Relaxed structures: Pm-3m SrTiO3(110) on R3c BiFeO3(11-20)

2 cells of SrTiO3(110) on 1 of BiFeO3(11-20), with [1-10] along [1-10-1]; the film is strained by +1.5% and +0.7% in the plane and −0.5% along its normal. The learned potential PET-MAD placed the film on the substrate, for up to three pairs of terminations. DFT then relaxed up to 6 Å on each side of the interface, with the rest of the substrate held and the rest of the film rigid, and the same atoms of each slab alone.

The strained slab of Pm-3m SrTiO3(110) alone (42 O, 14 Sr and 14 Ti atoms), relaxed in r2SCAN+rVV10:
70
Lattice="5.5861 0 0 0.056 7.88 0 0 0 32" pbc="T T F"
O 4.754 2.217 6.738
O 4.782 6.158 6.738
O 2.939 0.249 7.698
O 2.968 4.19 7.698
Sr 0.357 0.251 7.768
Ti 3.362 2.229 7.782
Sr 0.385 4.191 7.767
Ti 3.39 6.17 7.782
O 1.476 2.215 8.964
O 1.504 6.155 8.964
O 4.295 2.221 9.331
O 4.324 6.163 9.331
O 0.29 0.246 10.5
Sr 3.136 0.262 10.548
Ti 0.39 2.241 10.489
O 0.316 4.186 10.499
Sr 3.165 4.202 10.547
Ti 0.418 6.181 10.489
O 1.775 2.222 11.805
O 1.802 6.161 11.805
O 4.561 2.218 11.94
O 4.589 6.159 11.94
Sr 0.344 0.254 13.246
O 3.138 0.254 13.246
Ti 3.152 2.224 13.246
Sr 0.373 4.194 13.246
O 3.166 4.194 13.246
Ti 3.18 6.163 13.246
O 1.755 2.224 14.618
O 4.548 2.224 14.618
O 1.783 6.163 14.618
O 4.576 6.163 14.618
O 0.344 0.254 15.99
Sr 3.138 0.254 15.99
Ti 0.358 2.224 15.99
O 0.373 4.194 15.99
Sr 3.166 4.194 15.99
Ti 0.387 6.163 15.99
O 1.755 2.224 17.362
O 4.548 2.224 17.362
O 1.783 6.163 17.362
O 4.576 6.163 17.362
Sr 0.344 0.254 18.734
O 3.138 0.254 18.734
Ti 3.152 2.224 18.734
Sr 0.373 4.194 18.734
O 3.166 4.194 18.734
Ti 3.18 6.163 18.734
O 1.755 2.224 20.106
O 4.548 2.224 20.106
O 1.783 6.163 20.106
O 4.576 6.163 20.106
Sr 3.173 0.256 21.445
Sr 3.201 4.196 21.445
O 0.33 0.254 21.477
Ti 0.423 2.224 21.487
O 0.358 4.194 21.477
Ti 0.451 6.163 21.487
O 4.359 2.223 22.692
O 4.387 6.163 22.692
O 1.546 2.218 22.984
O 1.574 6.158 22.984
Sr 0.424 0.253 24.204
Ti 3.429 2.232 24.237
Sr 0.452 4.193 24.204
Ti 3.457 6.172 24.237
O 2.983 0.252 24.334
O 3.011 4.192 24.334
O 4.827 2.217 25.273
O 4.854 6.157 25.273

The interface (14 Bi, 14 Fe, 84 O, 14 Sr and 14 Ti atoms), relaxed in r2SCAN+rVV10:
140
Lattice="5.5861 0 0 0.056 7.88 0 0 0 51.2" pbc="T T F"
O 1.236 6.651 6.524
O 1.953 2.045 6.879
Bi 2.511 0.028 7.523
O 0.556 4.12 7.526
Bi 2.807 3.88 7.778
Fe 0.474 5.918 8.016
Fe 0.45 2.299 8.139
O 0.591 0.458 8.45
O 2.131 5.901 9.023
O 4.46 2.699 9.119
O 1.821 2.822 9.446
O 4.902 6.094 9.46
O 3.373 0.312 10.284
Fe 3.163 2.195 10.646
Fe 3.128 6.19 10.607
Bi 0.006 0.077 10.666
Bi 5.613 4.102 10.746
O 3.432 4.306 11.064
O 4.884 2.174 11.769
O 1.757 6.551 11.93
O 4.549 6.59 12.13
O 2.11 2.106 12.277
O 0.609 4.245 13.018
Bi 2.832 0.027 13.401
Fe 0.333 2.194 13.401
Bi 2.86 3.967 13.401
Fe 0.361 6.134 13.401
O 0.581 0.304 13.785
O 2.138 6.046 14.526
O 4.521 2.65 14.672
O 1.728 2.65 14.909
O 4.931 6.046 15.056
O 3.374 0.304 15.797
Bi 0.039 0.027 16.18
Fe 3.126 2.194 16.18
Bi 0.067 3.967 16.18
Fe 3.154 6.134 16.18
O 3.402 4.245 16.564
O 4.903 2.106 17.305
O 1.756 6.59 17.451
O 4.549 6.59 17.689
O 2.11 2.106 17.835
O 0.609 4.245 18.576
Bi 2.832 0.027 18.959
Fe 0.333 2.194 18.959
Bi 2.86 3.967 18.959
Fe 0.361 6.134 18.959
O 0.581 0.304 19.343
O 2.138 6.046 20.084
O 4.527 2.665 20.231
O 1.731 2.652 20.462
O 4.932 6.026 20.605
O 3.393 0.295 21.342
Bi 0.038 0.007 21.739
Fe 3.136 2.183 21.716
Bi 0.06 3.957 21.738
Fe 3.164 6.112 21.73
O 3.407 4.223 22.126
O 4.914 2.093 22.834
O 1.789 6.544 23.034
O 4.558 6.575 23.195
O 2.126 2.08 23.373
O 0.581 4.211 24.193
Bi 2.773 0.003 24.499
Fe 0.268 2.166 24.524
Bi 2.815 3.902 24.503
Fe 0.282 6.143 24.534
O 0.595 0.285 24.808
O 2 6.044 25.736
O 4.432 2.404 25.799
O 1.728 2.56 25.973
O 4.723 6.097 26.062
O 3.046 0.302 27.121
Sr 0.299 0.2 27.305
Ti 3.14 2.165 27.264
Sr 0.324 4.161 27.295
Ti 3.208 6.059 27.265
O 3.227 4.235 27.474
O 4.593 2.134 28.569
O 1.685 6.223 28.553
O 1.786 2.2 28.677
O 4.494 6.33 28.724
O 0.317 4.22 29.941
Sr 3.109 0.232 30.018
Ti 0.357 2.166 30.001
Sr 3.147 4.173 30.039
Ti 0.365 6.131 29.991
O 0.376 0.282 30.082
O 4.501 2.243 31.34
O 1.809 6.145 31.335
O 1.713 2.28 31.399
O 4.602 6.167 31.415
Sr 0.333 0.259 32.74
O 3.126 0.259 32.74
Ti 3.14 2.229 32.74
Sr 0.36 4.199 32.74
O 3.154 4.199 32.74
Ti 3.168 6.169 32.74
O 1.743 2.229 34.112
O 4.536 2.229 34.112
O 1.771 6.169 34.112
O 4.564 6.169 34.112
O 0.333 0.259 35.484
Sr 3.126 0.259 35.484
Ti 0.346 2.229 35.484
O 0.36 4.199 35.484
Sr 3.154 4.199 35.484
Ti 0.374 6.169 35.484
O 1.743 2.229 36.856
O 4.536 2.229 36.856
O 1.771 6.169 36.856
O 4.564 6.169 36.856
Sr 0.333 0.259 38.228
O 3.126 0.259 38.228
Ti 3.14 2.229 38.228
Sr 0.36 4.199 38.228
O 3.154 4.199 38.228
Ti 3.168 6.169 38.228
O 1.743 2.229 39.6
O 4.536 2.229 39.6
O 1.771 6.169 39.6
O 4.564 6.169 39.6
Sr 3.161 0.262 40.939
Sr 3.189 4.202 40.939
O 0.318 0.26 40.971
Ti 0.411 2.229 40.981
O 0.346 4.2 40.971
Ti 0.439 6.17 40.981
O 4.347 2.229 42.185
O 4.375 6.169 42.185
O 1.534 2.224 42.478
O 1.562 6.164 42.478
Sr 0.412 0.259 43.697
Ti 3.417 2.238 43.731
Sr 0.44 4.199 43.697
Ti 3.445 6.178 43.731
O 2.971 0.258 43.828
O 2.999 4.198 43.828
O 4.815 2.223 44.767
O 4.843 6.163 44.767

The interface (14 Bi, 14 Fe, 84 O, 14 Sr and 14 Ti atoms), relaxed in r2SCAN+rVV10:
140
Lattice="5.5861 0 0 0.056 7.88 0 0 0 51.2" pbc="T T F"
O 4.912 6.392 6.592
O 4.063 2.025 6.762
O 0.681 3.94 7.236
Bi 3.659 0.005 7.476
Bi 2.898 3.822 7.708
Fe 0.043 2.312 7.904
Fe 0.363 5.732 7.908
O 0.051 0.487 8.248
O 2.006 5.811 8.839
O 1.801 2.571 9.124
O 4.423 2.894 9.239
O 4.821 5.988 9.453
O 3.378 0.286 10.134
Fe 3.067 2.179 10.532
Fe 3.048 6.154 10.466
Bi 5.575 0.065 10.575
Bi 5.564 4.093 10.708
O 3.353 4.306 11.034
O 4.871 2.115 11.716
O 1.758 6.572 11.833
O 4.549 6.59 12.06
O 2.11 2.106 12.207
O 0.609 4.245 12.947
Bi 2.832 0.027 13.331
Fe 0.333 2.194 13.331
Bi 2.86 3.967 13.331
Fe 0.361 6.134 13.331
O 0.581 0.304 13.715
O 2.138 6.046 14.455
O 4.521 2.65 14.602
O 1.728 2.65 14.839
O 4.931 6.046 14.986
O 3.374 0.304 15.726
Bi 0.039 0.027 16.11
Fe 3.126 2.194 16.11
Bi 0.067 3.967 16.11
Fe 3.154 6.134 16.11
O 3.402 4.245 16.494
O 4.903 2.106 17.234
O 1.756 6.59 17.381
O 4.549 6.59 17.618
O 2.11 2.106 17.765
O 0.609 4.245 18.505
Bi 2.832 0.027 18.889
Fe 0.333 2.194 18.889
Bi 2.86 3.967 18.889
Fe 0.361 6.134 18.889
O 0.581 0.304 19.273
O 2.138 6.046 20.013
O 4.528 2.667 20.165
O 1.732 2.654 20.395
O 4.932 6.029 20.537
O 3.394 0.3 21.273
Bi 0.04 0.01 21.678
Fe 3.136 2.187 21.657
Bi 0.06 3.96 21.678
Fe 3.163 6.117 21.667
O 3.407 4.228 22.069
O 4.915 2.096 22.778
O 1.792 6.551 22.976
O 4.559 6.581 23.137
O 2.13 2.084 23.316
O 0.582 4.219 24.136
Bi 2.775 0.008 24.45
Fe 0.27 2.172 24.472
Bi 2.816 3.909 24.454
Fe 0.283 6.151 24.483
O 0.597 0.293 24.762
O 4.436 2.411 25.749
O 2.005 6.046 25.683
O 1.731 2.571 25.923
O 4.727 6.103 26.012
O 3.047 0.309 27.068
Ti 3.142 2.173 27.217
Sr 0.325 4.168 27.247
Ti 3.211 6.066 27.219
Sr 0.301 0.207 27.258
O 3.233 4.242 27.428
O 4.597 2.139 28.52
O 1.689 6.23 28.502
O 1.791 2.207 28.628
O 4.497 6.339 28.676
O 0.32 4.227 29.892
Ti 0.368 6.137 29.945
Sr 3.112 0.239 29.971
O 0.381 0.288 30.034
Ti 0.36 2.173 29.955
Sr 3.149 4.179 29.993
O 4.506 2.249 31.291
O 1.717 2.288 31.349
O 1.815 6.15 31.285
O 4.608 6.173 31.367
Sr 0.336 0.265 32.693
O 3.13 0.265 32.693
Ti 3.143 2.235 32.693
Sr 0.364 4.205 32.693
O 3.157 4.205 32.693
Ti 3.171 6.175 32.693
O 1.747 2.235 34.065
O 4.54 2.235 34.065
O 1.775 6.175 34.065
O 4.568 6.175 34.065
O 0.336 0.265 35.437
Sr 3.13 0.265 35.437
Ti 0.35 2.235 35.437
O 0.364 4.205 35.437
Sr 3.157 4.205 35.437
Ti 0.378 6.175 35.437
O 1.747 2.235 36.809
O 4.54 2.235 36.809
O 1.775 6.175 36.809
O 4.568 6.175 36.809
Sr 0.336 0.265 38.181
O 3.13 0.265 38.181
Ti 3.143 2.235 38.181
Sr 0.364 4.205 38.181
O 3.157 4.205 38.181
Ti 3.171 6.175 38.181
O 1.747 2.235 39.553
O 4.54 2.235 39.553
O 1.775 6.175 39.553
O 4.568 6.175 39.553
O 0.351 0.265 40.924
Sr 3.094 0.263 40.892
Ti 0.286 2.235 40.934
O 0.379 4.205 40.924
Sr 3.122 4.203 40.892
Ti 0.314 6.175 40.934
O 1.936 2.236 42.139
O 1.964 6.176 42.139
O 4.749 2.24 42.431
O 4.777 6.181 42.431
Sr 0.257 0.266 43.651
Ti 2.866 2.227 43.684
Sr 0.285 4.206 43.651
Ti 2.894 6.167 43.684
O 3.284 0.267 43.781
O 3.312 4.207 43.781
O 1.468 2.242 44.72
O 1.496 6.182 44.72
